Relaxed structures: P63mc PbI2(0001) [4H polytype] on F-43m GaAs(111)A

3 cells of PbI2(0001) on 4 of GaAs(111)A, with [01-10] along [10-1]; the film is strained by +0.9% and +0.9% in the plane and −1.1% along its normal. The learned potential PET-MAD placed the film on the substrate, for up to three pairs of terminations. DFT then relaxed up to 6 Å on each side of the interface, with the rest of the substrate held and the rest of the film rigid, and the same atoms of each slab alone.

The interface (28 As, 28 Ga, 24 I and 12 Pb atoms), relaxed in r2SCAN+rVV10:
92
Lattice="7.9899 0 0 3.9949 6.9194 0 0 0 64" pbc="T T F"
Ga 7.988 0.003 7.39
As 3.997 2.302 8.255
As 7.989 2.205 8.68
As 5.909 5.815 8.669
As 10.079 5.814 8.675
Ga 3.997 0.145 9.337
Ga 2.13 3.381 9.332
Ga 5.86 3.387 9.336
Ga 4.004 6.919 9.898
As 5.996 3.461 11.865
As 9.984 3.462 11.862
As 7.991 6.913 11.864
As 3.994 6.918 12.2
Ga 1.998 1.153 12.754
Ga 5.992 1.153 12.754
Ga 3.995 4.613 12.754
Ga 7.99 4.613 12.754
As 1.998 1.153 15.2
As 5.992 1.153 15.2
As 3.995 4.613 15.2
As 7.99 4.613 15.2
Ga 3.995 2.307 16.015
Ga 7.99 2.307 16.015
Ga 5.992 5.766 16.015
Ga 9.987 5.766 16.015
As 3.995 2.307 18.462
As 7.99 2.307 18.462
As 5.992 5.766 18.462
As 9.987 5.766 18.462
Ga 0 0 19.277
Ga 3.995 0 19.277
Ga 1.998 3.46 19.277
Ga 5.992 3.46 19.277
As 0 0 21.724
As 3.995 0 21.724
As 1.998 3.46 21.724
As 5.992 3.46 21.724
Ga 1.998 1.153 22.539
Ga 5.992 1.153 22.539
Ga 3.995 4.613 22.539
Ga 7.99 4.613 22.539
As 1.988 1.148 24.982
As 6.003 1.148 24.98
As 4.003 4.618 24.984
As 8 4.633 24.997
Ga 3.996 2.3 25.772
Ga 7.988 2.318 25.818
Ga 5.987 5.771 25.859
Ga 10.013 5.773 25.867
As 7.977 2.032 28.289
As 3.987 2.287 28.275
As 5.746 5.891 28.35
Ga 6.132 3.539 28.397
Ga 9.838 3.556 28.398
As 10.282 5.922 28.359
Ga 8.007 6.718 28.441
I 4.096 4.232 31.886
I 8.095 6.577 31.885
I 8.125 1.923 31.953
Pb 10.779 6.537 33.742
Pb 2.782 1.949 33.789
Pb 6.762 4.235 33.75
I 5.473 1.94 35.613
I 9.418 4.247 35.617
I 5.434 6.534 35.613
I 8.114 1.938 38.909
I 4.119 4.244 38.909
I 8.114 6.551 38.909
Pb 5.447 1.94 40.767
Pb 9.442 4.246 40.767
Pb 5.447 6.553 40.767
I 2.786 1.938 42.623
I 6.781 4.244 42.623
I 10.776 6.551 42.623
I 8.113 1.937 45.891
I 4.118 4.243 45.891
I 8.113 6.55 45.891
Pb 2.788 1.936 47.749
Pb 6.783 4.243 47.749
Pb 10.778 6.549 47.749
I 5.449 1.937 49.603
I 9.444 4.243 49.603
I 5.449 6.549 49.603
I 8.119 1.938 52.914
I 4.124 4.244 52.914
I 8.119 6.551 52.914
Pb 5.454 1.94 54.764
Pb 9.449 4.247 54.764
Pb 5.454 6.553 54.764
I 2.791 1.937 56.626
I 6.786 4.244 56.626
I 10.781 6.55 56.626

The strained slab of P63mc PbI2(0001) [4H polytype] alone (24 I and 12 Pb atoms), relaxed in r2SCAN+rVV10:
36
Lattice="7.9899 0 0 3.9949 6.9194 0 0 0 38.4" pbc="T T F"
I 8.122 1.934 6.831
I 4.124 4.242 6.834
I 8.121 6.548 6.836
Pb 2.793 1.939 8.695
Pb 6.791 4.243 8.693
Pb 10.788 6.553 8.694
I 5.463 1.937 10.545
I 9.453 4.241 10.546
I 5.458 6.55 10.545
I 8.128 1.94 13.852
I 4.133 4.247 13.852
I 8.128 6.553 13.852
Pb 5.462 1.943 15.71
Pb 9.456 4.249 15.71
Pb 5.462 6.556 15.71
I 2.8 1.94 17.565
I 6.795 4.247 17.565
I 10.79 6.553 17.565
I 8.127 1.939 20.834
I 4.132 4.246 20.834
I 8.127 6.552 20.834
Pb 2.802 1.939 22.691
Pb 6.797 4.245 22.691
Pb 10.792 6.552 22.691
I 5.463 1.939 24.545
I 9.458 4.246 24.545
I 5.463 6.552 24.545
I 8.133 1.94 27.856
I 4.138 4.247 27.856
I 8.133 6.553 27.856
Pb 5.469 1.943 29.707
Pb 9.464 4.249 29.707
Pb 5.469 6.556 29.707
I 2.805 1.94 31.569
I 6.8 4.246 31.569
I 10.795 6.553 31.569

The interface (28 As, 28 Ga, 24 I and 12 Pb atoms), relaxed in r2SCAN+rVV10:
92
Lattice="7.9899 0 0 3.9949 6.9194 0 0 0 64" pbc="T T F"
As 4.051 2.331 7.527
As 7.944 2.33 7.529
As 5.997 5.704 7.524
Ga 0.418 0.232 8.625
Ga 3.59 0.231 8.622
Ga 2.004 2.982 8.623
Ga 5.997 3.459 8.604
As 9.989 3.481 11.032
As 8.008 6.909 11.035
As 11.969 6.908 11.035
As 5.994 3.458 11.058
Ga 1.998 1.155 11.86
Ga 5.993 1.17 11.856
Ga 4.011 4.605 11.857
Ga 7.975 4.605 11.856
As 1.998 1.153 14.313
As 5.992 1.153 14.313
As 3.995 4.613 14.313
As 7.99 4.613 14.313
Ga 3.995 2.307 15.129
Ga 7.99 2.307 15.129
Ga 5.992 5.766 15.129
Ga 9.987 5.766 15.129
As 3.995 2.307 17.575
As 7.99 2.307 17.575
As 5.992 5.766 17.575
As 9.987 5.766 17.575
Ga 0 0 18.391
Ga 3.995 0 18.391
Ga 1.998 3.46 18.391
Ga 5.992 3.46 18.391
As 0 0 20.837
As 3.995 0 20.837
As 1.998 3.46 20.837
As 5.992 3.46 20.837
Ga 1.998 1.153 21.653
Ga 5.992 1.153 21.653
Ga 3.995 4.613 21.653
Ga 7.99 4.613 21.653
As 1.998 1.153 24.099
As 5.992 1.153 24.099
As 3.995 4.613 24.099
As 7.99 4.613 24.099
Ga 9.988 5.766 24.567
Ga 3.971 2.294 25.028
Ga 8.015 2.294 25.029
Ga 5.996 5.794 25.029
As 10.005 5.78 26.854
As 3.928 2.288 27.597
As 8.079 2.26 27.594
As 6.032 5.864 27.594
Ga 6.014 3.47 27.823
Ga 9.984 3.824 28.314
Ga 11.716 6.728 28.31
Ga 8.332 6.79 28.316
As 10.019 5.789 29.986
I 7.591 1.576 31.822
I 3.658 3.158 31.824
I 6.959 5.789 31.838
Pb 10.063 5.814 33.035
Pb 2.082 1.208 33.897
Pb 6.076 3.504 33.94
I 4.853 0.97 35.445
I 8.886 3.72 35.444
I 4.499 5.84 35.439
I 7.446 1.232 38.751
I 3.451 3.539 38.751
I 7.446 5.845 38.751
Pb 4.78 1.235 40.608
Pb 8.775 3.541 40.608
Pb 4.78 5.848 40.608
I 2.118 1.232 42.464
I 6.113 3.539 42.464
I 10.108 5.845 42.464
I 7.445 1.231 45.733
I 3.45 3.538 45.733
I 7.445 5.844 45.733
Pb 2.12 1.231 47.59
Pb 6.115 3.537 47.59
Pb 10.11 5.844 47.59
I 4.781 1.231 49.444
I 8.776 3.538 49.444
I 4.781 5.844 49.444
I 7.451 1.232 52.755
I 3.456 3.539 52.755
I 7.451 5.845 52.755
Pb 4.787 1.235 54.606
Pb 8.782 3.541 54.606
Pb 4.787 5.848 54.606
I 2.123 1.232 56.468
I 6.118 3.538 56.468
I 10.113 5.845 56.468
